Relaxed crystal structures

SrC6F (P-6m2), relaxed in r2SCAN:
{"group": "P-6m2", "cell": {"a": 4.289, "c": 5.407}, "sites": [["Sr", "1a", 0, 0, 0], ["F", "1c", "1/3", "2/3", 0], ["C", "6m", 0.3334, -0.0001, 0.5]]}

SrC6F (P-3m1), relaxed in r2SCAN:
{"group": "P-3m1", "cell": {"a": 4.284, "c": 11.38}, "sites": [["Sr", "2d", "1/3", "2/3", 0.1382], ["F", "2d", "1/3", "2/3", 0.9206], ["C", "12j", 0.3334, -0.0001, 0.3589]]}

SrC6H (P-6m2), relaxed in r2SCAN:
{"group": "P-6m2", "cell": {"a": 4.291, "c": 5.348}, "sites": [["Sr", "1a", 0, 0, 0], ["H", "1c", "1/3", "2/3", 0], ["C", "6m", 0.3332, -0.0001, 0.5]]}

SrC6F (P63/mmc), relaxed in r2SCAN:
{"group": "P6_3/mmc", "cell": {"a": 4.288, "c": 10.844}, "sites": [["Sr", "2c", "1/3", "2/3", 0.25], ["F", "2d", "1/3", "2/3", 0.75], ["C", "12i", 0.3334, 0, 0]]}

SrC6Br (P-6m2), relaxed in r2SCAN:
{"group": "P-6m2", "cell": {"a": 4.309, "c": 15.273}, "sites": [["Sr", "2g", 0, 0, 0.1556], ["Br", "2h", "1/3", "2/3", 0.2642], ["C", "6l", 0.3331, -0.0002, 0], ["C", "6m", 0.3333, 0, 0.5]]}

SrC6Cl (P-3m1), relaxed in r2SCAN:
{"group": "P-3m1", "cell": {"a": 4.305, "c": 14.488}, "sites": [["Sr", "2d", "1/3", "2/3", 0.164], ["Cl", "2c", 0, 0, 0.2604], ["C", "6g", 0.3331, 0, 0], ["C", "6h", 0.3334, 0, 0.5]]}

SrNiGa6 (P4/mmm), relaxed in r2SCAN:
{"group": "P4/mmm", "cell": {"a": 4.267, "c": 8.021}, "sites": [["Sr", "1a", 0, 0, 0], ["Ni", "1b", 0, 0, 0.5], ["Ga", "2h", 0.5, 0.5, 0.1541], ["Ga", "4i", 0, 0.5, 0.339]]}
